Relaxed crystal structures

Na2TiTeSe2 (C2/m), relaxed in r2SCAN+rVV10:
{"group": "C2/m", "cell": {"a": 6.85, "b": 12.146, "c": 7.432, "beta": 109.27}, "sites": [["Ti", "4g", 0, 0.1854, 0], ["Na", "2b", 0, 0.5, 0], ["Na", "2c", 0, 0, 0.5], ["Na", "4h", 0, 0.6634, 0.5], ["Te", "4i", 0.2091, 0, 0.2168], ["Se", "8j", 0.2612, 0.3148, 0.2125]]}

TiRuSi2Se6 (R3), relaxed in r2SCAN+rVV10:
{"group": "R3", "cell": {"a": 6.182, "c": 19.735}, "sites": [["Ti", "3a", 0, 0, 0], ["Ru", "3a", "2/3", "1/3", 0.0007], ["Si", "3a", "1/3", "2/3", 0.0574], ["Si", "3a", "1/3", "2/3", -0.0561], ["Se", "9b", 0.3396, 0.0264, -0.0836], ["Se", "9b", -0.026, -0.3374, 0.0844]]}

TiSiSe3 (C2/m), relaxed in r2SCAN+rVV10:
{"group": "C2/m", "cell": {"a": 6.346, "b": 10.828, "c": 7.006, "beta": 107.68}, "sites": [["Ti", "4g", 0, 0.1573, 0], ["Si", "4i", 0.0628, 0.5, 0.1681], ["Se", "4i", 0.2434, 0, 0.2577], ["Se", "8j", 0.2632, 0.323, 0.2486]]}

Na5RhTi2Se8 (C2/m), relaxed in r2SCAN+rVV10:
{"group": "C2/m", "cell": {"a": 13.214, "b": 7.602, "c": 7.065, "beta": 107.63}, "sites": [["Rh", "2a", 0, 0, 0], ["Na", "2b", 0, 0.5, 0], ["Ti", "4e", 0.25, 0.25, 0], ["Na", "4h", 0, 0.2562, 0.5], ["Na", "4i", 0.2553, 0, 0.5127], ["Se", "8j", 0.1244, 0.2297, 0.2153], ["Se", "4i", 0.3598, 0, 0.2158], ["Se", "4i", 0.872, 0, 0.206]]}

TiSnGe2Se6 (R3), relaxed in r2SCAN+rVV10:
{"group": "R3", "cell": {"a": 6.698, "c": 19.488}, "sites": [["Ti", "3a", 0, 0, 0], ["Sn", "3a", "2/3", "1/3", 0.0017], ["Ge", "3a", "1/3", "2/3", 0.0603], ["Ge", "3a", "1/3", "2/3", -0.06], ["Se", "9b", 0.2915, -0.0089, -0.0865], ["Se", "9b", 0.0131, -0.2876, 0.0877]]}

TiSnSi2Se6 (R3), relaxed in r2SCAN+rVV10:
{"group": "R3", "cell": {"a": 6.618, "c": 19.583}, "sites": [["Ti", "3a", 0, 0, 0], ["Sn", "3a", "2/3", "1/3", 0.0009], ["Si", "3a", "1/3", "2/3", 0.0572], ["Si", "3a", "1/3", "2/3", -0.0575], ["Se", "9b", 0.2902, -0.0208, -0.0862], ["Se", "9b", 0.0234, -0.2883, 0.0866]]}

CaTiGe2Se6 (R3), relaxed in r2SCAN:
{"group": "R3", "cell": {"a": 6.707, "c": 20.357}, "sites": [["Ti", "3a", 0, 0, 0], ["Ca", "3a", "2/3", "1/3", 0.0016], ["Ge", "3a", "1/3", "2/3", 0.0577], ["Ge", "3a", "1/3", "2/3", -0.0577], ["Se", "9b", 0.2877, -0.0134, -0.0837], ["Se", "9b", 0.0168, -0.2845, 0.0847]]}

TiGe3Se6 (R3), relaxed in r2SCAN+rVV10:
{"group": "R3", "cell": {"a": 6.559, "c": 19.425}, "sites": [["Ti", "3a", 0, 0, 0], ["Ge", "3a", "2/3", "1/3", 0.0014], ["Ge", "3a", "1/3", "2/3", 0.0609], ["Ge", "3a", "1/3", "2/3", -0.0596], ["Se", "9b", 0.3099, 0.0085, -0.0851], ["Se", "9b", -0.006, -0.3066, 0.0864]]}

TiSnSi2Se6 (P-31c), relaxed in r2SCAN+rVV10:
{"group": "P-31c", "cell": {"a": 6.617, "c": 13.063}, "sites": [["Ti", "2d", "2/3", "1/3", 0.25], ["Sn", "2c", "1/3", "2/3", 0.25], ["Si", "4e", 0, 0, 0.1642], ["Se", "12i", -0.045, 0.3105, 0.1202]]}

TiSnB2Se6 (R-3), relaxed in optB88-vdW:
{"group": "R-3", "cell": {"a": 6.41, "c": 19.915}, "sites": [["Sn", "3a", 0, 0, 0], ["Ti", "3b", 0, 0, 0.5], ["B", "6c", 0, 0, 0.2373], ["Se", "18f", 0.2849, -0.0384, 0.2437]]}

TiSnGe2Se6 (R3), relaxed in optB88-vdW:
{"group": "R3", "cell": {"a": 6.777, "c": 19.513}, "sites": [["Ti", "3a", 0, 0, 0], ["Sn", "3a", "2/3", "1/3", 0.0015], ["Ge", "3a", "1/3", "2/3", 0.061], ["Ge", "3a", "1/3", "2/3", -0.0607], ["Se", "9b", 0.2878, -0.0094, -0.0875], ["Se", "9b", 0.0132, -0.2847, 0.0886]]}

InTiGePSe6 (R3), relaxed in optB88-vdW:
{"group": "R3", "cell": {"a": 6.742, "c": 19.677}, "sites": [["Ti", "3a", 0, 0, 0], ["In", "3a", "2/3", "1/3", 0.0127], ["P", "3a", "1/3", "2/3", 0.0629], ["Ge", "3a", "1/3", "2/3", -0.0551], ["Se", "9b", 0.2921, -0.0062, -0.0813], ["Se", "9b", 0.0468, -0.2577, 0.0927]]}
